Relaxed structures: amorphous Si67P26La7 oxide

A learned potential made each cell by melting and quenching, and DFT then relaxed it at 0 K.

A cell of the glass, with its volume free (La2O67P8Si22), relaxed in r2SCAN+rVV10:
99
Lattice="11.0917 0 0 0 11.0917 0 0 0 11.0917" pbc="T T T"
O 3.559 4.232 0.022
O 9.135 3.281 0.249
O 4.821 6.378 0.268
Si 1.483 8.361 0.38
P 4.812 4.882 0.676
Si 4.6 7.875 0.895
O 3.005 8.101 0.923
P 5.106 0.879 1.083
O 1.211 4.687 1.223
O 3.658 0.251 1.286
O 5.153 2.274 1.554
Si 9.048 2.936 1.814
O 0.793 8.718 1.792
O 6.148 0.066 1.962
O 8.371 1.481 1.96
O 4.83 4.796 2.147
O 2.441 2.363 2.157
O 7.489 6.481 2.235
O 5.48 8.137 2.231
O 1.431 0.094 2.352
O 10.083 5.624 2.355
P 2.729 0.93 2.467
O 10.541 3.08 2.454
O 8.047 3.976 2.516
Si 0.212 4.543 2.488
Si 7.255 0.85 2.926
Si 8.553 5.464 2.955
Si 0.768 9.811 2.951
Si 6.773 7.63 3.108
O 10.289 10.036 3.178
O 8.002 8.589 3.556
O 3.528 0.765 3.72
O 1.109 4.785 3.801
O 6.481 1.921 3.91
La 4.069 3.263 3.86
O 8.011 11.025 3.987
Si 8.991 9.746 4.098
O 1.658 9.466 4.268
O 8.478 5.644 4.514
O 6.073 7.17 4.517
O 4.194 5.493 4.654
O 3.74 7.935 4.752
P 4.718 6.778 5.139
O 2.086 3.11 5.35
Si 1.082 4.535 5.442
Si 2.608 8.883 5.433
P 6.743 2.274 5.455
O 9.686 9.634 5.563
O 8.108 2.815 5.675
O 5.564 3.12 5.798
O 11.033 5.995 5.752
O 11.054 0.886 6.032
O 6.62 0.861 6.138
O 11.054 3.466 6.096
O 2.342 0.896 6.175
Si 1.085 2.123 6.304
O 1.668 8.066 6.434
O 3.509 9.928 6.357
La 8.988 4.888 6.504
O 2.073 5.398 6.508
Si 10.227 10.734 6.633
O 4.905 6.843 6.658
Si 1.036 6.629 6.788
O 7.093 9.625 6.848
P 3.12 0.109 7.172
O 8.869 0.354 7.214
P 7.382 11.009 7.182
O 7.49 6.329 7.314
O 4.271 0.955 7.723
Si 6.029 6.512 7.839
O 10.998 9.923 7.834
O 1.375 2.321 7.923
O 0.339 6.78 8.244
O 2.314 10.749 8.401
O 6.939 0.514 8.54
O 5.52 5.138 8.584
O 5.915 7.817 8.82
O 4.982 10.159 8.86
Si 5.387 0.783 9.03
O 10.265 3.038 9.036
O 5.524 2.48 9.119
O 7.815 3.942 9.14
Si 0.854 10.402 9.074
O 3.449 8.162 9.19
Si 0.548 2.202 9.282
Si 6.181 3.904 9.388
P 4.789 8.742 9.372
O 0.162 0.666 9.602
O 1.478 4.995 9.735
Si 0.308 6.106 9.707
Si 9.252 3.944 9.907
O 9.913 5.436 9.908
O 1.201 9.513 10.358
O 1.446 2.628 10.572
O 5.393 0.603 10.714
O 0.645 7.115 10.902
O 5.226 8.884 10.89
Si 1.936 4.1 11.009
O 6.012 4.28 11.004

A cell of the glass, with its volume free (La3O69P9Si21), relaxed in r2SCAN+rVV10:
102
Lattice="11.106 0 0 0 11.106 0 0 0 11.106" pbc="T T T"
Si 10.792 9.161 0.032
O 1.141 8.472 0.103
O 10.885 2.028 0.195
O 7.482 4.68 0.183
Si 5.523 10.588 0.239
O 3.378 7.107 0.314
O 1.87 4.417 0.661
O 9.516 8.408 0.706
O 10.966 10.597 0.793
P 0.616 5.294 0.889
O 7.049 10.442 0.876
O 8.793 0.867 1.187
Si 2.133 7.769 1.155
Si 10.373 0.921 1.271
O 4.892 3.15 1.533
O 4.828 9.708 1.503
O 10.693 4.55 1.615
O 1.143 6.504 1.678
Si 7.721 4.93 1.78
Si 8.457 7.882 1.835
O 6.826 7.993 1.799
O 8.624 6.282 2.049
O 6.148 5.239 2.348
O 2.356 8.65 2.435
O 8.363 3.763 2.57
P 5.066 4.161 2.56
Si 5.755 8.941 2.587
O 10.659 1.259 2.891
O 3.751 5.004 2.867
O 8.926 8.646 3.207
O 6.627 9.9 3.576
O 1.553 4.129 3.831
O 4.874 8.094 3.761
O 5.435 3.571 4.012
La 10.132 4.432 3.956
O 8.749 0.063 4.101
P 2.664 5.079 4.053
P 10.246 0.441 4.182
Si 8.099 9.662 4.156
O 2.365 6.497 4.285
O 11.052 10.31 4.264
La 1.614 8.719 4.522
O 3.577 2.222 4.891
O 8.508 2.937 4.947
O 2.666 10.72 5.083
O 10.708 6.353 5.238
P 4.54 3.372 5.279
O 3.595 4.634 5.309
O 10.398 1.339 5.421
Si 5.014 8.12 5.377
O 8.124 9.07 5.673
Si 3.043 0.951 5.817
O 5.426 9.608 5.869
O 6.231 7.213 5.967
P 9.345 2.527 6.122
O 3.628 7.805 6.247
O 10.367 3.579 6.445
O 5.347 3.282 6.497
Si 7.575 7.869 6.626
O 4.421 0.758 6.678
Si 10.247 6.695 6.714
O 1.924 1.561 6.846
O 8.614 6.68 6.843
O 10.64 8.271 6.997
Si 4.994 10.475 7.131
O 8.569 1.875 7.234
O 0.694 10.478 7.49
Si 3.337 8.144 7.857
Si 1.153 0.809 8.047
O 10.909 5.881 7.968
O 6.354 10.829 8.017
O 7.209 8.542 8.119
Si 0.361 9.04 8.14
O 3.98 9.622 8.051
O 1.773 8.216 8.203
La 6.61 2.494 8.526
O 11.02 1.548 8.721
O 4.019 7.059 8.81
O 6.77 4.743 8.95
O 4.366 1.82 8.995
P 6.931 9.746 9.027
O 1.476 4.103 9.177
Si 0.031 4.898 9.189
O 2.238 0.481 9.254
O 9.981 3.81 9.474
O 10.651 9.247 9.513
O 8.14 10.347 9.704
Si 10.107 2.244 9.862
O 8.231 6.654 9.905
P 3.432 1.183 9.956
O 8.595 1.664 9.98
O 5.797 9.455 10.016
O 3.844 4.794 10.117
P 7.162 5.668 10.092
Si 4.251 6.369 10.261
Si 2.546 3.897 10.387
O 6.289 0.972 10.59
O 0.168 5.807 10.587
O 5.827 6.404 10.592
O 2.78 2.335 10.773
O 3.982 0.123 10.906
Si 7.821 0.488 11.032

A cell of the glass, with its volume free (La2O67P8Si22), relaxed in r2SCAN+rVV10:
99
Lattice="11.2404 0 0 0 11.2404 0 0 0 11.2404" pbc="T T T"
O 7.88 10.699 0.035
O 0.093 0.289 0.276
P 4.777 8.924 0.531
Si 7.553 0.934 0.552
O 8.91 1.805 0.632
Si 7.592 9.241 0.668
Si 9.081 5.286 0.807
Si 0.982 1.454 0.932
O 7.424 5.504 0.969
O 3.607 3.123 1.127
P 6.389 4.36 1.056
O 9.827 6.658 1.158
O 3.617 9.485 1.202
O 6.119 9.077 1.34
O 2.239 0.912 1.734
O 6.838 3.115 1.676
O 5.193 5.011 1.787
O 11.174 2.251 1.882
Si 9.57 2.511 1.934
O 9.464 4.126 1.858
O 8.607 8.921 1.877
O 7.032 0.565 2.073
Si 9.782 7.891 2.192
O 11.169 8.706 2.186
Si 3.953 4.094 2.4
O 2.727 5.076 2.646
O 2.016 7.52 3.114
Si 2.64 0.364 3.206
O 8.797 1.859 3.262
Si 1.138 8.845 3.278
O 2.116 10.087 3.283
P 7.524 0.919 3.508
O 4.175 0.726 3.575
O 9.385 7.111 3.617
O 4.322 3.299 3.714
Si 2.373 6.141 3.805
O 6.404 1.732 4.148
O 1.636 1.156 4.236
O 7.856 10.973 4.335
Si 4.779 1.989 4.609
O 1.066 5.6 4.599
O 7.037 7.676 4.62
O 3.722 6.335 4.724
O 0.309 8.86 4.66
P 8.429 7.283 4.836
O 9.081 8.479 5.635
Si 2.071 1.762 5.665
O 1.692 3.323 5.696
O 10.381 4.094 5.668
O 8.576 5.97 5.657
O 3.661 1.592 5.806
Si 0.704 4.555 5.788
O 4.683 8.435 5.893
O 5.546 2.969 5.97
Si 10.646 8.893 5.957
P 3.912 7.179 6.057
O 2.386 7.514 6.366
Si 9.06 4.603 6.454
La 6.868 9.848 6.493
O 7.853 3.515 6.56
O 10.631 10.384 6.557
O 1.234 1.078 6.86
O 7.085 1.14 6.902
P 6.653 2.557 6.911
O 11.098 7.691 6.913
O 4.37 6.211 7.123
O 1.007 5.343 7.185
Si 1.205 6.927 7.344
Si 0.538 11.043 7.503
O 1.629 9.852 7.725
O 9.516 4.91 7.943
O 5.156 10.703 8.107
O 8.362 9.45 8.177
O 6.156 2.963 8.402
O 5.92 8.373 8.552
O 11.177 0.189 8.945
O 1.565 7.397 8.85
O 7.229 5.723 8.997
O 3.621 8.822 9.003
Si 2.022 8.951 9.014
P 5.028 9.511 8.984
O 9.488 7.182 9.12
Si 8.807 5.717 9.159
La 5.072 6.199 9.327
Si 8.877 8.65 9.45
Si 5.708 2.635 9.93
O 4.093 2.312 10.083
O 3.026 4.552 10.325
O 10.061 9.444 10.28
O 1.41 9.659 10.308
Si 0.011 10.505 10.285
O 9.307 4.911 10.512
O 5.196 9.907 10.491
O 7.789 8.271 10.643
O 6.539 1.516 10.676
O 5.906 4.073 10.792
P 3.059 3.196 10.905
O 1.702 2.428 10.986
O 4.741 7.518 11.211

A cell of the glass, with its volume free (La2O65P8Si21), relaxed in r2SCAN+rVV10:
96
Lattice="11.424 0 0 0 11.424 0 0 0 11.424" pbc="T T T"
P 11.209 2.228 0.164
O 5.593 10.807 0.513
Si 1.782 0.101 0.652
O 1.122 1.667 0.666
O 8.256 3.374 0.713
O 8.87 10.552 0.856
O 4.41 3.528 0.976
O 9.899 5.282 1.184
Si 9.378 6.886 1.169
O 7.733 6.67 1.258
O 10.607 2.915 1.464
O 6.235 8.585 1.621
P 9.392 3.906 1.666
O 5.281 6.274 1.806
Si 5.867 10.132 1.94
P 6.446 7.094 2.043
O 2.166 11.17 2.187
P 8.725 10.974 2.272
O 5.377 1.605 2.362
P 4.871 3.034 2.374
O 9.846 7.467 2.61
O 8.956 0.973 2.661
O 7.228 10.651 2.713
O 4.594 10.244 2.926
O 5.898 3.895 3.04
O 3.482 3.063 3.145
O 8.954 3.85 3.054
O 9.719 10.114 3.135
Si 3.147 10.799 3.405
O 6.936 7.174 3.55
Si 10.038 8.614 3.699
La 7.347 2.19 3.962
O 0.098 8.513 4.307
O 2.464 9.656 4.329
O 3.262 0.676 4.362
Si 3.378 2.257 4.554
O 8.938 8.436 4.86
Si 7.506 7.727 4.957
O 6.581 0.057 5.219
Si 1.194 9.249 5.22
O 7.97 3.836 5.337
O 4.745 2.558 5.381
O 2.148 2.879 5.397
O 6.44 8.909 5.418
O 0.431 10.53 5.895
O 7.697 6.554 6.026
P 6.439 10.317 6.096
O 5.778 4.908 6.183
O 11.191 2.362 6.313
Si 7.407 4.982 6.255
O 1.728 8.349 6.484
Si 5.106 3.527 6.627
Si 1.346 2.44 6.712
O 5.099 10.328 6.905
O 7.604 10.278 7.14
O 1.804 0.94 7.165
O 8.588 1.833 7.152
Si 0.671 11.223 7.336
O 3.822 4.04 7.404
Si 10.159 1.929 7.499
O 6.048 2.57 7.553
O 7.828 4.45 7.767
O 10.73 0.453 7.966
Si 7.587 2.839 7.984
Si 1.962 8.7 8.049
O 1.553 3.316 8.075
O 3.545 8.782 8.398
Si 4.867 9.714 8.429
O 1.195 10.103 8.38
O 10.289 3.154 8.526
O 8.839 8.605 8.581
P 7.722 9.578 8.613
Si 2.852 4.102 8.652
O 6.269 8.899 8.717
O 2.383 5.63 8.944
O 1.148 7.693 9.03
O 11.335 5.58 9.162
O 4.723 10.923 9.444
O 7.82 2.513 9.556
Si 10.503 4.27 9.64
O 7.899 10.679 9.599
P 1.199 6.297 9.736
O 3.63 3.572 9.949
O 9.041 4.727 10.173
La 10.18 9.902 10.5
Si 7.8 3.748 10.598
O 6.237 4.207 10.622
O 5.332 1.725 10.699
O 0.074 3.513 10.73
Si 4.724 0.24 10.887
O 10.32 1.27 10.917
Si 4.915 3.272 10.882
O 1.318 6.319 11.176
O 3.182 0.35 11.308
O 9.865 7.768 11.394
O 0.779 10.512 11.416

A cell of the glass, with its volume free (La2O65P8Si21), relaxed in r2SCAN+rVV10:
96
Lattice="11.2707 0 0 0 11.2707 0 0 0 11.2707" pbc="T T T"
O 0.423 3.806 0.018
O 1.099 6.346 0.141
Si 0.231 7.701 0.077
O 4.459 6.603 0.464
O 8.166 9.787 0.553
O 2.813 4.521 0.814
Si 4.332 5.004 0.843
Si 1.262 4.921 0.872
O 7.85 5.08 1.04
La 8.357 7.455 0.977
O 10.583 8.027 1.342
O 9.548 1.076 2.125
O 4.842 4.887 2.374
P 8.436 4.888 2.426
O 0.757 5.137 2.381
O 9.402 3.72 2.508
La 10.354 10.204 2.522
O 1.113 0.165 2.581
O 0.475 2.542 2.802
Si 10.111 2.31 2.885
O 9.07 6.182 2.855
O 6.289 7.037 2.928
O 7.995 8.817 3.16
P 1.511 1.415 3.302
O 2.885 1.875 3.388
O 7.25 4.566 3.436
Si 5.883 5.458 3.409
P 6.837 8.223 3.848
O 0.49 9.056 3.819
Si 1.152 5.467 3.891
O 1.88 6.889 4.054
O 5.651 9.191 4.079
O 9.92 2.177 4.545
O 2.234 4.427 4.528
Si 1.644 8.415 4.625
O 3.073 9.282 4.615
O 11.009 5.212 4.773
O 0.942 1.254 4.891
O 5.324 5.619 4.915
O 10.186 10.975 4.975
O 7.087 7.532 5.225
P 10.704 1.042 5.284
Si 4.505 9.283 5.295
O 7.164 0.186 5.559
Si 5.783 6.762 5.97
Si 2.324 4.123 6.093
O 4.685 7.918 6.17
O 1.379 8.204 6.208
P 10.826 4.887 6.295
O 4.924 10.506 6.308
P 6.108 0.27 6.547
O 3.119 2.814 6.514
O 0.762 3.916 6.59
O 9.636 3.898 6.591
O 5.366 1.642 6.654
O 10.645 1.43 6.796
O 2.862 5.391 6.955
O 10.735 6.075 7.13
O 6.249 6.153 7.335
Si 4.191 2.297 7.577
Si 9.856 2.61 7.616
Si 0.976 8.28 7.725
O 10.659 8.561 7.931
O 8.421 2.026 8.022
O 6.587 0.088 8.057
O 1.825 9.485 8.445
O 3.513 1.141 8.515
O 4.773 3.501 8.483
Si 2.446 5.71 8.497
O 8.413 6.924 8.577
O 1.474 6.983 8.58
Si 6.961 6.259 8.773
O 10.681 3.07 8.924
Si 9.561 8.006 8.947
Si 7.454 1.162 8.983
O 1.778 4.377 9.133
O 6.99 4.741 9.307
O 3.81 6.099 9.271
O 8.692 9.303 9.459
Si 5.847 3.637 9.718
O 1.487 1.819 9.781
O 6.531 2.178 9.804
Si 0.764 3.291 9.788
O 6.101 7.229 9.791
P 2.924 1.216 9.992
Si 2.392 9.467 9.958
O 8.274 0.346 10.091
O 3.802 8.643 10.096
Si 4.508 7.2 10.227
O 10.291 7.371 10.252
O 2.69 11.008 10.372
P 8.957 10.336 10.646
O 3.77 1.955 10.91
O 10.388 10.538 10.949
O 1.3 8.844 10.961
O 5.241 4.172 11.095

A cell of the glass, with its volume free (La2O65P8Si21), relaxed in r2SCAN+rVV10:
96
Lattice="11.153 0 0 0 11.153 0 0 0 11.153" pbc="T T T"
O 0.448 5.769 0.026
O 7.859 3.435 0.293
O 3.97 1.094 0.443
P 9.475 9.117 0.453
O 10.65 9.958 0.705
O 7.486 0.035 0.881
Si 10.402 6.422 0.915
O 1.995 7.71 0.901
O 5.31 3.378 1.01
La 2.05 10.55 1.239
O 10.261 3.088 1.342
Si 5.238 4.963 1.316
O 9.19 5.438 1.305
O 5.34 9.846 1.391
Si 8.837 3.889 1.511
O 1.112 1.626 1.614
Si 4.683 2.014 1.602
O 8.637 8.758 1.739
P 6.345 10.801 1.86
O 3.848 5.322 2.05
O 5.839 1.058 2.302
P 0.191 2.528 2.302
O 6.459 5.42 2.286
O 11.032 6.961 2.293
Si 1.326 7.728 2.469
O 3.82 2.481 2.866
O 8.183 3.435 2.906
O 1.179 9.227 2.859
O 0.835 3.743 3.01
O 3.056 0.037 3.195
Si 7.999 8.896 3.21
O 7.089 10.26 3.157
O 10.499 1.761 3.384
O 2.277 6.834 3.401
Si 3.496 5.819 3.565
O 7.189 7.583 3.626
Si 6.452 6.156 3.734
Si 3.316 1.363 3.982
O 4.919 6.315 4.206
O 9.126 9.146 4.363
Si 7.76 3.62 4.464
Si 1.628 3.691 4.529
O 2.949 4.614 4.479
O 2.066 2.141 4.673
O 7.322 5.157 4.715
Si 9.874 1.754 4.862
O 6.623 2.579 4.917
O 8.811 0.543 4.981
O 4.41 1.245 5.204
O 9.113 3.131 5.288
O 3.284 8.37 5.396
O 0.571 4.102 5.613
Si 8.981 10.195 5.557
O 11.077 1.347 5.892
Si 5.62 1.891 5.989
O 7.618 9.762 6.367
O 10.237 10.27 6.621
P 2.666 8.204 6.691
O 6.339 0.652 6.844
O 1.084 8.385 6.909
O 5.306 2.985 7.121
P 10.886 0.436 7.167
O 2.631 6.76 7.402
P 6.86 10.522 7.493
O 1.162 0.078 7.649
La 10.976 3.748 7.706
O 3.251 9.154 7.798
O 11.14 5.984 7.936
Si 1.067 7.105 7.999
O 5.741 9.609 7.961
O 10.082 1.229 8.108
O 1.542 2.41 8.526
O 3.386 0.728 8.635
O 7.867 10.797 8.568
Si 5.427 3.385 8.687
O 4.971 4.939 8.765
P 1.88 0.98 8.863
Si 4.431 9.125 8.903
O 7.048 3.228 9.079
O 4.756 7.602 9.328
O 9.429 3.666 9.527
O 1.28 7.683 9.515
O 4.668 2.417 9.67
Si 4.513 6.076 9.824
O 6.083 0.4 9.981
Si 4.473 0.744 10.017
P 8.239 2.929 10.013
O 4.112 10.14 10.095
O 1.421 0.414 10.151
O 8.482 1.429 10.2
O 2.965 5.861 10.283
Si 7.634 11.146 10.314
O 8.523 9.68 10.519
Si 1.704 6.747 10.773
O 5.436 5.822 11.127
O 9.812 7.658 11.133
